Relaxed structures: Pnma SrZrO3(001) on Pm-3m BaSnO3(110)

1 cell of SrZrO3(001) on 2 of BaSnO3(110), with [100] along [1-10]; the film is strained by +0.5% and +0.1% in the plane and −0.2% along its normal. The learned potential PET-MAD placed the film on the substrate, for up to three pairs of terminations. DFT then relaxed up to 6 Å on each side of the interface, with the rest of the substrate held and the rest of the film rigid, and the same atoms of each slab alone.

The interface (14 Ba, 84 O, 14 Sn, 14 Sr and 14 Zr atoms), relaxed in r2SCAN+rVV10:
140
Lattice="0 5.8312 0 -8.2465 0 0 0 0 53.76" pbc="T T F"
O -6.184 4.471 6.989
O -2.061 4.471 6.989
Ba -8.245 5.684 7.997
Ba -4.122 5.684 7.997
O -8.245 2.621 8.141
O -4.122 2.621 8.141
Sn -6.183 2.974 8.238
Sn -2.06 2.974 8.238
O -6.185 1.304 9.437
O -2.061 1.304 9.437
O -6.188 4.23 9.809
O -2.065 4.23 9.809
O -4.124 0.017 11.068
O -0.001 0.017 11.068
Ba -4.126 2.889 11.119
Ba -0.003 2.889 11.119
Sn -6.185 5.826 11.072
Sn -2.062 5.826 11.072
O -6.185 1.458 12.541
O -2.062 1.458 12.541
O -6.185 4.373 12.541
O -2.062 4.373 12.541
Ba -4.123 0 13.999
Ba 0 0 13.999
Sn -6.185 2.916 13.999
O -4.123 2.916 13.999
Sn -2.062 2.916 13.999
O 0 2.916 13.999
O -6.185 1.458 15.457
O -2.062 1.458 15.457
O -6.185 4.373 15.457
O -2.062 4.373 15.457
Sn -6.185 0 16.914
O -4.123 0 16.914
Sn -2.062 0 16.914
O 0 0 16.914
Ba -4.123 2.916 16.914
Ba 0 2.916 16.914
O -6.185 1.458 18.372
O -2.062 1.458 18.372
O -6.185 4.373 18.372
O -2.062 4.373 18.372
Ba -4.123 0 19.83
Ba 0 0 19.83
Sn -6.185 2.916 19.83
O -4.123 2.916 19.83
Sn -2.062 2.916 19.83
O 0 2.916 19.83
O -6.185 1.458 21.288
O -2.062 1.458 21.288
O -6.185 4.373 21.288
O -2.062 4.373 21.288
O 0 0.017 22.693
Ba -4.124 2.92 22.742
Ba -0.001 2.912 22.738
Sn -6.195 5.829 22.743
Sn -2.052 5.829 22.743
O -4.123 0.001 22.78
O -6.235 1.431 24.236
O -2.012 1.431 24.236
O -6.26 4.35 24.17
O -1.986 4.35 24.17
O -4.123 2.944 25.53
Ba -4.124 0.023 25.629
Ba -0.001 5.811 25.626
Sn -6.17 2.922 25.671
Sn -2.077 2.922 25.671
O 0 2.879 25.846
O -6.068 4.431 27.04
O -2.179 4.432 27.039
O -5.995 1.585 27.231
O -2.252 1.585 27.231
O 0 0.157 28.31
Sr -8.245 2.822 28.498
Sr -4.123 3.023 28.46
Zr -6.206 5.816 28.601
Zr -2.041 5.816 28.601
O -4.123 5.714 28.889
O -6.538 4.177 29.834
O -1.71 4.175 29.833
O -6.418 1.239 30.236
O -1.829 1.237 30.237
O -4.123 2.847 31.013
Sr -8.245 5.676 31.404
Sr -4.122 0.189 31.477
Zr -6.182 2.928 31.462
Zr -2.065 2.927 31.461
O -0.001 2.991 31.875
O -5.865 4.601 32.681
O -2.382 4.596 32.685
O -5.872 1.686 33.119
O -2.378 1.679 33.114
O -8.245 0.127 33.924
Zr -6.185 0.007 34.34
Zr -2.062 0.008 34.34
Sr -4.122 3.102 34.302
Sr -0.001 2.743 34.378
O -4.124 5.724 34.755
O -6.499 4.16 35.562
O -1.744 4.167 35.566
O -6.497 1.243 36.005
O -1.749 1.249 36.001
O -4.125 2.812 36.811
Zr -6.185 2.922 37.226
Zr -2.062 2.923 37.226
Sr -0.002 5.659 37.188
Sr -4.122 0.186 37.263
O 0.001 3.037 37.641
O -5.874 4.602 38.447
O -2.378 4.595 38.452
O -5.872 1.686 38.889
O -2.378 1.679 38.885
O -8.245 0.127 39.695
Zr -6.185 0.007 40.111
Zr -2.062 0.008 40.11
Sr -0.001 2.743 40.149
Sr -4.122 3.102 40.073
O -4.124 5.724 40.526
O -6.499 4.16 41.332
O -1.744 4.167 41.337
O -6.497 1.243 41.776
O -1.749 1.249 41.771
O -4.122 2.809 42.624
Sr -4.125 0.199 42.986
Zr -6.193 2.885 43.023
Zr -2.054 2.886 43.024
Sr -0.001 5.649 42.95
O -8.245 3.094 43.412
O -5.94 4.727 44.077
O -2.308 4.728 44.077
O -5.996 1.727 44.705
O -2.246 1.727 44.706
O -8.244 0.188 45.81
Zr -6.139 5.604 45.83
Zr -2.105 5.604 45.831
Sr -8.246 2.766 45.909
Sr -4.122 2.793 46.074
O -4.122 0.215 46.246
O -6.234 3.93 46.778
O -2.006 3.931 46.779

The strained slab of Pnma SrZrO3(001) alone (42 O, 14 Sr and 14 Zr atoms), relaxed in r2SCAN+rVV10:
70
Lattice="0 5.8312 0 -8.2465 0 0 0 0 33.6" pbc="T T F"
O -6.137 1.895 7.247
O -2.111 1.895 7.246
O -0.001 5.601 7.77
Sr 0 3.046 7.938
Sr -4.124 3.068 8.115
Zr -6.231 0.222 8.195
Zr -2.017 0.223 8.194
O -4.124 5.649 8.211
O -6.368 4.107 9.323
O -1.88 4.107 9.324
O -6.436 1.097 9.947
O -1.811 1.097 9.946
O -4.124 2.725 10.605
Zr -6.178 2.934 11.005
Zr -2.07 2.933 11.003
Sr 0 5.614 11.034
Sr -4.123 0.165 11.067
O -0.001 3.019 11.397
O -5.868 4.57 12.253
O -2.38 4.565 12.257
O -5.873 1.672 12.692
O -2.38 1.665 12.688
O 0 0.113 13.497
Sr -4.123 3.087 13.876
Zr -6.186 5.824 13.914
Zr -2.063 5.825 13.913
Sr -0.002 2.728 13.952
O -4.125 5.71 14.328
O -6.5 4.146 15.135
O -1.745 4.152 15.139
O -6.498 1.229 15.578
O -1.75 1.235 15.574
O -4.126 2.797 16.385
Sr -4.123 0.171 16.837
Zr -6.186 2.908 16.799
Zr -2.063 2.909 16.799
Sr -0.003 5.644 16.761
O 0 3.023 17.215
O -5.875 4.587 18.021
O -2.379 4.58 18.025
O -5.873 1.672 18.463
O -2.38 1.665 18.459
O 0 0.113 19.268
Sr -4.123 3.087 19.647
Sr -0.002 2.728 19.723
Zr -6.186 5.824 19.684
Zr -2.063 5.825 19.684
O -4.125 5.71 20.099
O -6.5 4.146 20.906
O -1.745 4.152 20.91
O -6.498 1.229 21.349
O -1.75 1.235 21.345
O -4.123 2.795 22.198
Sr -0.002 5.634 22.524
Sr -4.126 0.185 22.559
Zr -6.194 2.87 22.597
Zr -2.055 2.872 22.598
O 0 3.079 22.986
O -5.941 4.712 23.65
O -2.309 4.714 23.651
O -5.997 1.712 24.278
O -2.247 1.713 24.279
O -8.245 0.174 25.383
Zr -6.141 5.59 25.403
Zr -2.106 5.59 25.404
Sr 0 2.752 25.482
Sr -4.123 2.779 25.647
O -4.123 0.201 25.82
O -6.234 3.915 26.351
O -2.007 3.916 26.352

The interface (14 Ba, 84 O, 14 Sn, 14 Sr and 14 Zr atoms), relaxed in r2SCAN+rVV10:
140
Lattice="0 5.8312 0 -8.2465 0 0 0 0 53.76" pbc="T T F"
O -6.184 4.471 6.907
O -2.061 4.471 6.907
Ba -8.245 5.684 7.915
Ba -4.122 5.684 7.915
O -8.245 2.621 8.059
O -4.122 2.621 8.059
Sn -6.183 2.974 8.156
Sn -2.06 2.974 8.156
O -6.185 1.304 9.355
O -2.061 1.304 9.355
O -6.188 4.23 9.727
O -2.065 4.23 9.727
O -4.124 0.017 10.986
O -0.001 0.017 10.986
Ba -4.126 2.889 11.037
Ba -0.003 2.889 11.037
Sn -6.185 5.826 10.99
Sn -2.062 5.826 10.99
O -6.185 1.458 12.459
O -2.062 1.458 12.459
O -6.185 4.373 12.459
O -2.062 4.373 12.459
Ba -4.123 0 13.917
Ba 0 0 13.917
Sn -6.185 2.916 13.917
O -4.123 2.916 13.917
Sn -2.062 2.916 13.917
O 0 2.916 13.917
O -6.185 1.458 15.375
O -2.062 1.458 15.375
O -6.185 4.373 15.375
O -2.062 4.373 15.375
Sn -6.185 0 16.833
O -4.123 0 16.833
Sn -2.062 0 16.833
O 0 0 16.833
Ba -4.123 2.916 16.833
Ba 0 2.916 16.833
O -6.185 1.458 18.29
O -2.062 1.458 18.29
O -6.185 4.373 18.29
O -2.062 4.373 18.29
Ba -4.123 0 19.748
Ba 0 0 19.748
Sn -6.185 2.916 19.748
O -4.123 2.916 19.748
Sn -2.062 2.916 19.748
O 0 2.916 19.748
O -6.185 1.458 21.206
O -2.062 1.458 21.206
O -6.185 4.373 21.206
O -2.062 4.373 21.206
O -4.123 0.02 22.613
Ba -4.124 2.911 22.657
Ba -0.001 2.92 22.66
Sn -6.176 5.829 22.662
Sn -2.071 5.829 22.662
O 0 5.83 22.697
O -6.108 4.349 24.087
O -2.138 4.349 24.088
O -6.141 1.43 24.155
O -2.106 1.43 24.155
Ba -0.001 0.024 25.549
O 0 2.954 25.452
Ba -4.124 5.812 25.544
Sn -6.2 2.922 25.589
Sn -2.047 2.922 25.589
O -4.123 2.872 25.759
O -6.291 4.434 26.956
O -1.956 4.433 26.956
O -6.378 1.587 27.15
O -1.868 1.587 27.149
O -4.124 0.17 28.233
Sr -4.123 2.827 28.41
Sr -8.246 3.027 28.379
Zr -6.164 5.818 28.52
Zr -2.083 5.818 28.52
O 0 5.705 28.801
O -5.831 4.175 29.749
O -2.419 4.176 29.75
O -5.963 1.235 30.158
O -2.284 1.236 30.158
O -0.001 2.856 30.932
Sr -4.122 5.682 31.323
Sr -8.246 0.191 31.393
Zr -6.189 2.93 31.379
Zr -2.058 2.931 31.38
O -4.125 2.987 31.791
O -6.503 4.599 32.603
O -1.745 4.604 32.598
O -6.502 1.682 33.032
O -1.75 1.689 33.037
O -4.123 0.13 33.842
Sr 0 3.104 34.221
Zr -6.186 0.011 34.258
Zr -2.062 0.01 34.258
Sr -4.125 2.746 34.297
O -0.001 5.727 34.673
O -5.868 4.169 35.484
O -2.376 4.163 35.48
O -2.374 1.246 35.923
O -5.873 1.252 35.919
O -0.002 2.814 36.73
Zr -6.186 2.926 37.144
Zr -2.063 2.925 37.144
Sr -4.125 5.662 37.106
Sr -8.246 0.189 37.182
O -4.123 3.04 37.56
O -6.502 4.598 38.37
O -1.752 4.604 38.365
O -6.502 1.682 38.803
O -1.75 1.689 38.808
O -4.123 0.13 39.613
Zr -6.186 0.011 40.029
Zr -2.062 0.01 40.029
Sr 0 3.104 39.991
Sr -4.125 2.746 40.068
O -0.001 5.727 40.444
O -5.868 4.169 41.255
O -2.376 4.163 41.251
O -2.374 1.246 41.694
O -5.873 1.252 41.69
O -0.012 2.945 42.511
Sr -8.212 0.085 42.922
Zr -6.186 2.948 42.918
Zr -2.061 2.88 42.932
Sr -4.127 5.689 42.92
O -4.125 2.984 43.311
O -1.879 4.726 44.004
O -6.634 1.436 44.273
O -6.373 4.386 44.413
O -1.797 1.76 44.673
O -4.128 0.151 45.627
Zr -2.025 5.641 45.75
Zr -6.247 0.339 45.837
Sr -4.085 2.885 45.821
Sr -8.202 3.044 45.902
O -8.232 5.725 46.163
O -2.167 3.986 46.738
O -6.132 1.984 46.86

The strained slab of Pnma SrZrO3(001) alone (42 O, 14 Sr and 14 Zr atoms), relaxed in r2SCAN+rVV10:
70
Lattice="0 5.8312 0 -8.2465 0 0 0 0 33.6" pbc="T T F"
O -6.236 1.897 7.165
O -2.015 1.896 7.165
O -4.125 5.604 7.689
Sr -4.125 3.05 7.851
Sr -0.003 3.07 8.034
Zr -6.141 0.225 8.114
Zr -2.109 0.224 8.115
O -0.002 5.65 8.13
O -6.004 4.109 9.242
O -2.248 4.108 9.241
O -5.937 1.099 9.866
O -2.313 1.099 9.867
O -0.002 2.73 10.524
Zr -6.195 2.936 10.921
Zr -2.056 2.937 10.923
Sr -0.002 0.169 10.989
Sr -4.125 5.617 10.954
O -4.126 3.021 11.317
O -6.504 4.568 12.175
O -1.747 4.573 12.172
O -6.504 1.668 12.607
O -1.751 1.675 12.611
O -4.125 0.116 13.416
Sr -0.002 3.09 13.795
Zr -6.187 5.828 13.832
Zr -2.064 5.827 13.833
Sr -4.127 2.731 13.871
O -0.003 5.713 14.247
O -2.378 4.148 15.054
O -5.869 4.155 15.059
O -5.875 1.238 15.493
O -2.376 1.231 15.497
O -0.004 2.8 16.304
Zr -6.188 2.912 16.718
Zr -2.065 2.911 16.718
Sr -4.127 5.647 16.68
Sr -0.001 0.174 16.756
O -4.125 3.026 17.134
O -6.504 4.583 17.944
O -1.754 4.59 17.94
O -6.504 1.668 18.378
O -1.751 1.675 18.382
O -4.125 0.116 19.187
Sr -4.127 2.731 19.642
Sr -0.002 3.09 19.566
Zr -6.187 5.828 19.603
Zr -2.064 5.827 19.604
O -0.003 5.713 20.018
O -2.378 4.148 20.825
O -5.869 4.155 20.829
O -5.875 1.238 21.264
O -2.376 1.231 21.268
O -0.014 2.931 22.085
Sr -8.214 0.07 22.496
Zr -6.188 2.934 22.492
Zr -2.063 2.866 22.506
Sr -4.129 5.675 22.495
O -4.127 2.97 22.885
O -1.881 4.711 23.578
O -6.636 1.422 23.848
O -6.375 4.372 23.987
O -1.799 1.745 24.247
O -4.13 0.137 25.201
Zr -2.027 5.626 25.324
Zr -6.249 0.324 25.411
Sr -4.086 2.871 25.395
Sr -8.203 3.03 25.476
O -8.234 5.711 25.737
O -2.169 3.972 26.312
O -6.134 1.969 26.434
